Relaxed structures from a DFT study of interstitial O in amorphous InGaZnO4 (cooled at 270 K/ps)

They can include metastable forms and reference structures, such as a clean host or a free molecule. Learned potentials proposed many of the starting structures, and made any amorphous part.

A periodic cell (Ga24In24O97Zn24), relaxed in r2SCAN:
169
Lattice="12.8965 0 0 0 12.8965 0 0 0 12.8965" pbc="T T T"
O 12.252 7.074 0.048
In 8.686 0.372 0.13
O 0.559 0.551 0.102
O 0.594 4.639 0.141
In 6.271 8.162 0.063
In 0.407 8.864 0.125
In 12.863 2.555 0.211
O 6.216 2.433 0.383
Zn 5.458 4.396 0.429
Ga 3.091 7.398 0.542
In 3.436 10.983 0.552
O 6.836 5.833 0.7
O 10.5 9.531 0.757
Zn 8.608 9.955 0.834
O 5.237 10.084 0.884
Ga 0.206 11.878 0.877
O 9.87 6.001 1.149
In 11.878 5.376 1.263
O 4.708 7.503 1.312
O 8.93 2.007 1.394
Zn 3.406 1.906 1.549
O 4.377 0.003 1.559
O 1.765 11.276 1.645
O 11.569 3.35 1.669
O 4.094 3.977 1.688
In 2.127 4.686 1.663
O 7.439 8.697 1.687
In 6.3 11.718 1.669
O 8.515 11.736 1.673
O 1.5 2.596 1.799
O 1.791 6.771 1.75
In 7.059 2.331 2.245
O 11.888 11.689 2.192
O 12.831 9.044 2.346
Ga 10.254 2.534 2.558
Zn 6.631 5.905 2.583
Zn 4.874 8.983 2.648
Ga 11.118 9.941 2.563
O 6.829 0.438 3.034
Zn 10.025 6.8 3.011
Zn 0.57 7.361 3.191
Zn 1.392 10.172 3.156
O 11.905 6.092 3.257
O 10.523 0.912 3.436
O 9.988 8.682 3.447
O 3.082 9.216 3.389
O 6.693 3.902 3.466
Zn 7.928 8.469 3.498
O 3.525 1.979 3.612
O 8.217 6.445 3.62
O 5.36 11.079 3.554
O 5.083 5.989 3.7
In 8.748 12.418 3.737
In 4.503 3.974 3.843
O 2.166 4.481 3.804
In 4.704 0.186 3.86
In 1.323 2.3 3.898
O 9.695 3.517 4.032
Ga 11.85 12.558 3.977
O 0.761 0.158 4.055
O 10.604 11.137 4.148
O 6.001 8.551 4.411
O 8 10.467 4.367
O 12.354 2.951 4.723
Zn 11.641 4.796 4.721
In 8.214 4.805 4.951
O 1.3 7.645 5.034
Ga 6.271 10.33 4.977
Ga 2.969 8.69 5.093
O 0.863 10.405 5.101
Ga 5.545 6.9 5.21
O 5.537 1.606 5.259
O 8.558 0.859 5.398
O 3.368 12.504 5.439
In 10.372 1.952 5.465
In 9.679 9.804 5.508
Ga 1.554 12.141 5.471
In 2.293 5.544 5.575
O 3.797 7.139 5.791
O 11.582 0.23 5.87
Zn 3.771 2.079 5.924
O 10.17 5.53 5.902
O 3.989 4.128 5.953
O 11.438 8.616 5.954
O 1.699 2.25 6.055
Ga 0.337 8.899 6.122
Ga 7.11 1.71 6.179
O 6.873 6.101 6.153
O 0.223 5.045 6.277
O 7.789 3.427 6.538
Ga 0.064 3.158 6.587
Ga 10.466 7.196 6.64
O 8.878 8.115 6.551
O 3.258 9.62 6.639
O 6.068 11.078 6.582
Zn 4.163 11.358 6.878
O 11.101 3.047 7.08
O 9.28 11.143 7.056
O 1.258 12.408 7.253
In 11.023 12.067 7.523
Zn 3.806 7.957 7.64
Zn 6.814 4.695 7.683
O 2.477 5.556 7.683
Ga 7.585 7.378 7.68
Zn 7.505 11.778 7.685
O 6.81 0.88 7.791
Zn 1.996 1.302 7.817
O 5.799 7.979 7.809
O 0.69 8.236 7.824
Ga 3.787 4.185 7.919
O 3.883 2.192 7.952
In 10.061 4.629 8.048
In 0.497 6.155 8.082
O 11.251 6.724 8.277
O 0.568 2.744 8.441
O 8.352 5.752 8.356
O 12.243 10.58 8.419
O 5.251 4.981 8.646
O 4.289 12.374 8.591
Ga 5.252 1.067 8.722
Ga 0.987 11.36 8.734
O 10.576 0.471 9.083
O 7.723 8.529 9.246
In 12.026 8.639 9.328
O 3.744 7.776 9.541
O 1.885 0.401 9.599
Ga 5.787 8.529 9.611
O 2.287 10.434 9.6
O 7.836 11.856 9.588
O 10.552 3.523 9.721
O 0.434 0.001 9.796
In 11.974 1.866 9.836
O 3.083 4.066 9.813
Ga 1.303 3.764 9.879
O 0.374 5.311 9.966
Ga 3.872 11.294 10.005
Ga 9.139 0.053 10.154
O 5.315 10.201 10.291
O 5.493 1.63 10.461
In 4.411 5.931 10.473
Zn 2.345 8.654 10.492
O 10.493 9.17 10.631
Ga 8.731 8.571 10.713
O 0.531 8.143 10.825
Zn 4.133 2.972 10.967
O 8.501 1.576 11.107
O 0.849 2.483 11.103
O 5.855 7.394 11.102
Zn 6.866 11.139 11.087
Ga 9.742 3.017 11.285
Zn 6.886 2.887 11.399
O 5.421 4.349 11.434
In 2.057 0.725 11.64
Zn 0.812 6.189 11.65
O 3.56 12.094 11.667
O 9.794 12.144 11.718
O 9.003 7.096 11.782
O 11.174 2.073 11.886
O 8.46 4.108 11.904
Zn 10.896 10.636 11.903
O 2.841 6.253 12.001
O 7.759 9.601 11.959
O 12.761 10.732 12.359
Zn 5.189 0.808 12.46
O 3.498 1.925 12.468
O 6.718 12.475 12.567
O 2.512 9.05 12.696
Ga 8.477 5.668 12.809
Zn 10.437 7.724 12.892

A periodic cell (Ga24In24O97Zn24), relaxed in HSE06:
169
Lattice="12.8965 0 0 0 12.8965 0 0 0 12.8965" pbc="T T T"
In 8.669 0.364 0.139
O 0.562 0.554 0.102
O 12.27 7.071 0.051
In 6.262 8.171 0.065
In 0.403 8.868 0.106
In 12.862 2.553 0.213
O 0.593 4.628 0.164
O 6.219 2.45 0.389
Zn 5.452 4.403 0.433
Ga 3.079 7.392 0.532
In 3.434 10.98 0.544
O 6.848 5.821 0.704
O 10.49 9.528 0.761
Zn 8.596 9.948 0.85
O 5.231 10.102 0.899
Ga 0.217 11.882 0.888
O 9.881 6.005 1.137
In 11.871 5.364 1.255
O 4.698 7.516 1.285
O 8.923 1.982 1.407
O 4.379 0.02 1.571
Zn 3.4 1.909 1.556
O 11.545 3.343 1.644
O 1.783 11.292 1.644
O 4.076 3.982 1.689
In 2.111 4.67 1.69
O 7.43 8.676 1.684
In 6.282 11.74 1.677
O 8.488 11.734 1.679
O 1.488 2.59 1.824
O 1.809 6.745 1.751
In 7.059 2.329 2.243
O 11.911 11.678 2.21
O 12.839 9.04 2.332
Ga 10.252 2.524 2.559
Zn 6.662 5.89 2.588
Zn 4.872 8.973 2.644
Ga 11.127 9.936 2.559
O 6.834 0.45 3.031
Zn 10.036 6.798 3.009
Zn 1.403 10.163 3.141
O 11.91 6.074 3.24
Zn 0.574 7.35 3.174
O 10.524 0.905 3.439
O 9.993 8.683 3.44
O 3.089 9.213 3.399
O 6.684 3.888 3.459
Zn 7.935 8.465 3.496
O 3.531 1.992 3.631
O 8.235 6.43 3.629
O 5.375 11.102 3.563
O 5.099 5.988 3.689
In 8.743 12.418 3.735
In 4.497 3.992 3.832
O 2.172 4.483 3.819
In 4.702 0.192 3.868
In 1.33 2.289 3.917
O 9.693 3.503 4.033
Ga 11.844 12.553 3.99
O 0.75 0.158 4.084
O 10.597 11.135 4.141
O 6.006 8.555 4.406
O 8.009 10.469 4.373
O 12.363 2.947 4.723
Zn 11.644 4.793 4.729
In 8.218 4.797 4.955
O 1.3 7.638 5.028
Ga 6.279 10.332 4.971
Ga 2.962 8.682 5.096
O 0.873 10.39 5.101
Ga 5.547 6.901 5.196
O 5.538 1.569 5.274
O 8.562 0.863 5.389
O 3.367 12.482 5.422
In 10.375 1.945 5.46
In 9.684 9.812 5.508
Ga 1.56 12.123 5.475
In 2.3 5.537 5.583
O 3.801 7.134 5.783
O 11.559 0.219 5.883
Zn 3.784 2.102 5.92
O 4.002 4.136 5.948
O 10.169 5.538 5.898
O 11.43 8.614 5.947
O 1.698 2.261 6.064
O 6.877 6.114 6.141
Ga 0.328 8.885 6.106
Ga 7.113 1.702 6.177
O 0.225 5.045 6.282
O 7.761 3.43 6.518
Ga 0.06 3.162 6.587
Ga 10.461 7.198 6.64
O 8.884 8.128 6.559
O 3.268 9.615 6.632
O 6.077 11.057 6.583
Zn 4.176 11.361 6.871
O 11.089 3.068 7.052
O 9.29 11.14 7.054
O 1.282 12.396 7.256
In 11.01 12.069 7.539
Zn 3.839 7.976 7.631
Zn 6.806 4.717 7.668
O 2.462 5.532 7.674
Ga 7.597 7.388 7.684
Zn 7.508 11.772 7.692
O 6.81 0.882 7.792
Zn 1.995 1.299 7.818
O 5.816 7.978 7.828
O 0.664 8.227 7.812
O 3.886 2.191 7.948
Ga 3.783 4.182 7.924
In 10.067 4.636 8.044
In 0.495 6.155 8.077
O 8.362 5.752 8.333
O 11.251 6.726 8.27
O 0.547 2.738 8.444
O 12.236 10.586 8.422
O 5.243 4.977 8.65
O 4.299 12.373 8.599
Ga 5.254 1.069 8.721
Ga 0.98 11.358 8.732
O 10.583 0.466 9.099
O 7.729 8.518 9.261
In 12.021 8.643 9.32
O 3.747 7.772 9.532
O 1.855 0.417 9.619
Ga 5.796 8.532 9.623
O 2.283 10.442 9.598
O 7.85 11.862 9.598
O 10.54 3.51 9.698
O 0.444 0.009 9.777
In 11.974 1.864 9.844
O 3.072 4.057 9.806
Ga 1.296 3.757 9.871
O 0.381 5.31 9.953
Ga 3.867 11.297 10.006
Ga 9.146 0.059 10.171
O 5.311 10.205 10.29
O 5.495 1.645 10.456
In 4.411 5.941 10.466
Zn 2.336 8.648 10.473
O 10.495 9.174 10.623
Ga 8.737 8.573 10.723
O 0.518 8.157 10.812
Zn 4.135 2.982 10.967
O 8.506 1.578 11.12
O 0.848 2.487 11.107
O 5.841 7.406 11.113
Zn 6.87 11.139 11.088
Ga 9.742 3.018 11.268
Zn 6.886 2.906 11.403
O 5.404 4.367 11.438
In 2.058 0.732 11.648
Zn 0.808 6.182 11.645
O 3.534 12.084 11.669
O 9.793 12.158 11.738
O 9.015 7.097 11.779
O 11.187 2.1 11.868
O 8.473 4.117 11.893
Zn 10.889 10.637 11.909
O 2.831 6.281 11.969
O 7.757 9.597 11.963
O 12.75 10.734 12.384
Zn 5.196 0.83 12.464
O 3.496 1.922 12.464
O 6.712 12.481 12.576
O 2.494 9.049 12.713
Ga 8.481 5.673 12.802
Zn 10.45 7.718 12.892

A periodic cell (Ga24In24O97Zn24, charge -1, net moment 1 μB), relaxed in r2SCAN:
169
Lattice="12.8965 0 0 0 12.8965 0 0 0 12.8965" pbc="T T T"
Zn 10.433 7.736 0.007
In 8.665 0.377 0.093
O 0.589 4.646 0.137
O 12.25 7.089 0.068
In 6.271 8.168 0.059
O 0.658 0.571 0.179
In 12.882 2.544 0.215
In 0.423 8.87 0.164
O 6.172 2.4 0.355
Zn 5.443 4.373 0.411
Ga 3.097 7.393 0.546
In 3.431 10.979 0.556
O 6.831 5.801 0.683
O 10.503 9.546 0.764
Zn 8.607 9.973 0.812
O 5.243 10.075 0.91
Ga 0.231 11.896 0.893
O 9.866 5.996 1.145
In 11.875 5.373 1.259
O 4.715 7.498 1.316
O 8.898 2.006 1.38
Zn 3.34 1.863 1.483
O 7.496 8.653 1.648
O 8.498 11.749 1.646
O 4.342 12.885 1.581
O 11.556 3.349 1.654
O 4.079 3.954 1.669
In 2.126 4.696 1.655
O 1.764 11.232 1.666
In 6.276 11.743 1.657
O 1.483 2.627 1.819
O 1.792 6.782 1.762
In 7.015 2.311 2.215
O 11.9 11.696 2.196
O 12.829 9.049 2.382
Ga 10.231 2.539 2.533
Zn 6.631 5.879 2.564
Ga 11.117 9.944 2.569
Zn 4.849 8.982 2.65
O 6.808 0.428 3.03
Zn 10.028 6.788 3.015
Zn 0.571 7.364 3.212
Zn 1.38 10.196 3.212
O 11.911 6.087 3.256
O 10.512 0.919 3.407
O 6.683 3.882 3.448
O 3.066 9.209 3.405
Zn 7.941 8.463 3.473
O 9.998 8.668 3.463
O 3.5 1.966 3.597
O 8.21 6.434 3.603
O 5.334 11.079 3.559
O 5.083 5.97 3.682
In 8.744 12.427 3.708
In 4.491 3.953 3.825
O 2.171 4.491 3.8
In 4.649 0.169 3.866
In 1.324 2.303 3.908
O 9.701 3.528 4.018
Ga 11.84 12.572 3.964
O 0.757 0.163 4.081
O 10.595 11.137 4.127
O 8.008 10.464 4.331
O 6.009 8.543 4.38
O 12.358 2.951 4.729
Zn 11.635 4.792 4.725
In 8.221 4.81 4.946
Ga 6.284 10.322 4.946
O 1.29 7.663 5.062
Ga 2.968 8.683 5.108
O 5.515 1.582 5.243
Ga 5.55 6.891 5.182
O 0.862 10.437 5.153
O 8.541 0.876 5.352
In 10.355 1.962 5.456
In 9.677 9.821 5.512
O 3.325 12.508 5.507
In 2.299 5.538 5.576
Ga 1.496 12.192 5.564
O 11.532 0.235 5.834
O 3.808 7.129 5.775
Zn 3.764 2.073 5.933
O 3.992 4.134 5.94
O 10.17 5.556 5.878
O 11.441 8.649 5.995
Ga 7.095 1.71 6.147
O 1.705 2.261 6.074
O 6.877 6.115 6.147
Ga 0.344 8.933 6.164
O 0.234 5.041 6.282
O 7.754 3.431 6.5
O 6.109 11.067 6.55
Ga 0.057 3.155 6.596
Ga 10.466 7.209 6.643
O 8.875 8.127 6.557
O 3.284 9.596 6.652
Zn 4.201 11.318 6.864
O 11.085 3.085 7.055
O 9.321 11.166 7.056
O 1.042 12.517 7.307
In 11.1 12.062 7.527
Zn 3.81 7.908 7.646
Zn 6.818 4.694 7.673
O 2.497 5.582 7.679
Ga 7.583 7.379 7.683
Zn 7.529 11.793 7.663
O 6.856 0.9 7.775
O 5.797 7.978 7.823
O 0.694 8.235 7.848
Zn 1.98 1.345 7.877
O 3.964 2.221 7.923
Ga 3.805 4.191 7.915
In 10.107 4.657 8.091
In 0.502 6.165 8.077
O 8.361 5.743 8.343
O 11.251 6.703 8.27
O 0.552 2.726 8.45
O 12.309 10.63 8.484
O 5.258 5.01 8.638
O 4.517 12.285 8.561
Ga 5.289 1.078 8.705
Ga 0.988 11.602 8.936
O 10.509 0.511 9.009
O 7.723 8.517 9.255
In 12.078 8.706 9.351
O 2.446 0.313 9.452
O 3.731 7.759 9.552
Ga 5.777 8.526 9.624
O 2.287 10.464 9.595
O 7.812 11.846 9.576
O 10.6 3.504 9.74
O 3.067 4.054 9.789
In 11.982 1.763 9.891
Ga 1.278 3.772 9.873
O 0.382 5.337 9.963
Ga 3.865 11.338 9.997
Ga 9.123 0.047 10.115
O 0.263 12.846 10.136
O 5.28 10.177 10.324
O 5.498 1.632 10.448
In 4.397 5.918 10.478
Zn 2.348 8.704 10.473
O 10.507 9.175 10.642
Ga 8.744 8.579 10.712
O 0.551 8.152 10.853
Zn 4.079 2.932 10.97
O 8.496 1.573 11.085
O 0.831 2.507 11.1
O 5.851 7.378 11.108
Zn 6.836 11.134 11.07
Ga 9.753 3.003 11.283
Zn 6.868 2.87 11.387
O 5.382 4.317 11.419
In 1.931 0.634 11.451
Zn 0.818 6.204 11.655
O 3.58 12.076 11.693
O 9.78 12.141 11.687
O 9.011 7.098 11.78
O 11.157 2.039 11.93
O 8.459 4.101 11.884
O 7.756 9.607 11.945
Zn 10.922 10.665 11.896
O 2.845 6.222 12.03
Zn 5.105 0.761 12.386
O 3.395 1.843 12.401
O 12.773 10.733 12.389
O 6.688 12.476 12.55
O 2.523 9.043 12.709
Ga 8.477 5.661 12.796

A periodic cell (Ga24In24O97Zn24, charge -1, net moment 1 μB), relaxed in HSE06:
169
Lattice="12.8965 0 0 0 12.8965 0 0 0 12.8965" pbc="T T T"
Zn 10.447 7.726 0.013
In 8.645 0.367 0.104
O 12.27 7.086 0.067
In 6.261 8.179 0.06
In 0.419 8.874 0.147
O 0.637 0.574 0.177
In 12.877 2.546 0.219
O 0.588 4.638 0.161
O 6.176 2.412 0.361
Zn 5.439 4.375 0.414
Ga 3.087 7.388 0.537
In 3.431 10.98 0.549
O 6.843 5.787 0.685
O 10.494 9.54 0.769
Zn 8.597 9.963 0.829
O 5.235 10.094 0.919
Ga 0.237 11.899 0.908
O 9.877 6.001 1.134
In 11.869 5.364 1.251
O 4.707 7.512 1.29
O 8.894 1.981 1.388
Zn 3.337 1.869 1.493
O 4.345 0.003 1.597
O 11.533 3.345 1.633
O 7.476 8.642 1.649
O 4.06 3.96 1.668
In 2.11 4.679 1.683
O 1.782 11.255 1.665
O 8.475 11.744 1.653
In 6.261 11.76 1.667
O 1.471 2.619 1.842
O 1.812 6.756 1.762
In 7.02 2.309 2.213
O 11.922 11.681 2.22
O 12.839 9.043 2.366
Ga 10.23 2.524 2.533
Zn 6.654 5.865 2.567
Zn 4.85 8.975 2.647
Ga 11.127 9.937 2.57
O 6.817 0.439 3.025
Zn 10.038 6.783 3.02
O 11.919 6.072 3.236
Zn 0.578 7.354 3.195
Zn 1.393 10.185 3.193
O 10.513 0.908 3.41
O 6.666 3.87 3.435
O 3.075 9.205 3.415
Zn 7.946 8.458 3.471
O 10.002 8.667 3.455
O 3.506 1.98 3.62
O 8.222 6.42 3.607
O 5.352 11.099 3.564
O 5.094 5.973 3.673
In 8.741 12.425 3.708
In 4.483 3.974 3.812
O 2.176 4.495 3.814
In 4.649 0.173 3.871
In 1.327 2.293 3.925
O 9.682 3.501 4.014
Ga 11.834 12.566 3.984
O 0.744 0.165 4.108
O 10.59 11.133 4.128
O 8.018 10.464 4.34
O 6.012 8.546 4.378
O 12.36 2.948 4.726
Zn 11.646 4.794 4.731
In 8.225 4.804 4.947
Ga 6.292 10.323 4.941
O 1.29 7.657 5.057
Ga 2.962 8.674 5.112
O 0.869 10.42 5.147
Ga 5.55 6.891 5.171
O 5.519 1.541 5.256
O 8.548 0.872 5.35
In 10.355 1.959 5.451
In 9.679 9.827 5.516
O 3.329 12.481 5.481
In 2.308 5.527 5.586
Ga 1.509 12.168 5.559
O 10.162 5.568 5.84
O 3.81 7.124 5.775
O 11.513 0.23 5.854
Zn 3.781 2.099 5.923
O 4.008 4.141 5.934
O 11.43 8.645 5.986
Ga 7.099 1.699 6.145
O 1.703 2.288 6.076
O 6.879 6.127 6.135
Ga 0.331 8.918 6.143
O 0.233 5.045 6.279
O 7.721 3.432 6.474
Ga 0.048 3.164 6.593
Ga 10.46 7.202 6.632
O 8.882 8.136 6.564
O 3.291 9.595 6.643
O 6.117 11.044 6.551
Zn 4.213 11.328 6.862
O 11.07 3.113 7.027
O 9.327 11.158 7.06
O 1.085 12.508 7.3
In 11.078 12.069 7.543
Zn 3.848 7.944 7.639
Zn 6.807 4.71 7.653
O 2.471 5.544 7.673
Ga 7.596 7.383 7.685
Zn 7.525 11.788 7.673
O 6.853 0.902 7.776
O 5.819 7.978 7.843
O 0.65 8.227 7.837
Zn 1.972 1.353 7.861
O 3.959 2.217 7.917
Ga 3.798 4.183 7.92
In 10.117 4.666 8.096
In 0.492 6.161 8.072
O 11.244 6.666 8.244
O 8.368 5.737 8.316
O 0.528 2.73 8.45
O 12.308 10.653 8.487
O 5.248 5.004 8.639
O 4.515 12.286 8.572
Ga 5.285 1.071 8.703
Ga 0.995 11.611 8.929
O 10.523 0.505 9.036
O 7.734 8.501 9.27
In 12.09 8.739 9.351
O 2.401 0.352 9.477
O 3.735 7.755 9.542
Ga 5.793 8.525 9.637
O 2.29 10.477 9.595
O 7.83 11.851 9.587
O 10.586 3.492 9.723
O 3.058 4.045 9.786
In 11.988 1.769 9.901
Ga 1.272 3.769 9.866
O 0.387 5.338 9.954
Ga 3.873 11.338 9.999
Ga 9.13 0.053 10.136
O 0.284 12.861 10.125
O 5.285 10.175 10.328
O 5.497 1.642 10.441
In 4.398 5.925 10.47
Zn 2.35 8.704 10.46
O 10.513 9.183 10.627
Ga 8.756 8.576 10.72
O 0.546 8.174 10.842
Zn 4.079 2.937 10.969
O 8.5 1.572 11.101
O 0.83 2.517 11.107
O 5.841 7.385 11.12
Zn 6.847 11.13 11.073
Ga 9.751 3.002 11.27
Zn 6.867 2.884 11.39
O 5.366 4.331 11.422
In 1.928 0.646 11.475
Zn 0.816 6.2 11.65
O 3.562 12.072 11.692
O 9.776 12.151 11.711
O 9.03 7.094 11.775
O 11.169 2.065 11.913
O 8.47 4.108 11.876
O 7.761 9.597 11.949
Zn 10.91 10.663 11.91
O 2.837 6.253 11.997
Zn 5.111 0.776 12.385
O 3.395 1.841 12.405
O 12.76 10.735 12.416
O 6.682 12.478 12.56
O 2.507 9.045 12.728
Ga 8.481 5.665 12.79

A periodic cell (Ga24In24O97Zn24, charge -1, net moment 1 μB), relaxed in HSE06:
169
Lattice="12.8965 0 0 0 12.8965 0 0 0 12.8965" pbc="T T T"
O 12.242 7.034 0.021
O 0.525 0.52 0.074
O 0.543 4.537 0.133
In 6.31 8.259 0.054
In 0.274 8.877 0.091
In 12.771 2.47 0.213
Zn 10.372 7.719 0.182
O 6.153 2.479 0.358
Zn 5.402 4.432 0.445
Ga 3.052 7.383 0.53
In 3.415 10.91 0.501
O 6.832 5.862 0.604
Zn 8.771 10.117 0.685
O 10.587 9.479 0.877
O 5.25 10.146 0.928
Ga 0.229 11.861 0.908
O 9.832 5.969 1.071
In 11.812 5.34 1.211
O 4.702 7.585 1.227
O 8.881 1.99 1.307
O 7.595 8.79 1.549
O 4.419 0.082 1.621
Zn 3.363 1.858 1.57
O 11.491 3.301 1.627
O 8.492 11.851 1.609
O 4.016 3.951 1.67
In 2.036 4.612 1.691
O 1.821 11.319 1.655
In 6.308 11.791 1.68
O 1.831 6.689 1.755
O 1.458 2.528 1.887
In 7.033 2.322 2.189
O 11.976 11.666 2.259
O 0.005 9.025 2.358
Ga 10.194 2.457 2.525
Zn 6.662 5.876 2.494
Ga 11.182 9.897 2.621
Zn 4.859 8.991 2.662
O 6.846 0.494 3.092
O 12.022 6.008 3.18
Zn 0.647 7.348 3.229
Zn 1.437 10.177 3.156
Zn 8.031 8.449 3.345
O 10.502 0.861 3.435
O 6.617 3.866 3.418
Zn 10.147 6.687 3.385
O 8.206 6.397 3.523
O 3.118 9.234 3.459
O 5.1 6.013 3.604
O 10.045 8.621 3.551
O 5.473 11.111 3.609
O 3.615 1.987 3.741
In 8.76 12.432 3.726
In 4.446 4.043 3.8
O 2.183 4.462 3.832
In 4.75 0.168 3.951
In 1.363 2.256 3.983
O 9.554 3.36 3.995
Ga 11.866 12.557 4.044
O 0.779 0.143 4.152
O 10.678 11.098 4.16
O 6.122 8.543 4.298
O 8.113 10.505 4.38
O 12.348 2.876 4.747
Zn 11.807 4.766 4.726
In 8.193 4.772 4.87
Ga 6.399 10.287 4.974
Ga 5.589 6.924 5.098
O 1.334 7.589 5.082
Ga 2.885 8.704 5.163
O 0.985 10.364 5.16
O 10.21 5.741 5.382
O 8.571 0.798 5.489
In 10.334 1.948 5.499
In 9.782 9.774 5.507
Ga 1.609 12.113 5.548
O 3.423 12.336 5.452
O 5.547 1.275 5.613
In 2.331 5.608 5.562
O 3.882 7.164 5.75
O 11.494 0.224 5.923
Zn 3.817 2.136 5.937
O 4.039 4.154 5.954
O 11.512 8.578 5.975
O 1.73 2.278 6.111
O 6.88 6.122 6.101
Ga 7.174 1.675 6.283
O 0.299 4.962 6.268
Ga 0.289 9.172 6.435
O 7.702 3.458 6.453
Ga 10.506 7.142 6.526
Ga 0.04 3.095 6.605
O 8.914 8.079 6.559
O 3.295 9.567 6.723
O 6.245 10.726 6.706
Zn 4.335 11.252 6.879
O 11.002 3.299 6.957
O 9.502 10.878 7.227
O 1.186 12.518 7.261
Zn 6.729 4.723 7.608
Zn 3.847 7.867 7.638
O 2.527 5.612 7.667
Ga 7.612 7.361 7.654
In 11.076 12.083 7.673
Zn 2.006 1.295 7.941
O 5.844 7.855 7.937
O 0.732 8.063 7.881
O 3.896 2.201 7.955
Ga 3.728 4.175 7.955
O 12.546 10.39 7.95
Zn 7.742 10.668 8.029
In 0.507 6.043 8.056
O 11.225 6.53 8.138
O 6.991 1.316 8.152
In 10.089 4.664 8.238
O 8.331 5.728 8.326
O 0.374 2.575 8.435
O 4.533 12.326 8.547
O 10.079 0.79 8.706
O 5.208 4.924 8.703
Ga 5.215 1.121 8.762
Ga 0.972 11.631 8.874
In 12.13 8.659 9.243
O 7.78 8.802 9.151
Ga 8.345 0.656 9.305
O 2.075 0.188 9.596
O 3.757 7.801 9.568
Ga 5.749 8.586 9.647
O 2.227 10.46 9.619
O 7.826 11.847 9.6
O 12.216 12.344 9.66
O 10.585 3.477 9.816
O 2.87 3.926 9.752
In 11.727 1.589 9.856
Ga 1.084 3.621 9.862
O 0.3 5.251 9.947
Ga 3.775 11.418 9.961
O 10.569 9.422 10.333
O 5.231 10.244 10.292
O 5.38 1.665 10.512
In 4.426 6 10.479
Zn 2.313 8.696 10.468
Ga 8.836 8.756 10.656
O 0.5 8.152 10.822
O 8.329 1.624 10.955
O 0.574 2.33 11.046
Zn 3.972 2.998 10.996
O 5.926 7.44 11.096
Zn 11.385 11.13 11.065
Zn 6.775 11.198 11.086
Ga 9.654 2.983 11.298
Zn 6.759 2.979 11.381
In 1.968 0.667 11.533
O 5.263 4.378 11.45
Zn 0.786 6.166 11.622
O 9.088 7.22 11.682
O 3.593 12.101 11.712
O 8.405 4.173 11.787
O 2.811 6.284 11.948
O 7.782 9.688 11.884
O 9.793 11.846 11.925
O 10.936 1.86 11.955
O 12.799 10.78 12.332
Zn 5.072 0.82 12.455
O 3.322 1.912 12.458
O 6.679 12.537 12.547
Ga 8.476 5.753 12.683
O 2.422 9.036 12.738
In 8.629 0.443 12.835
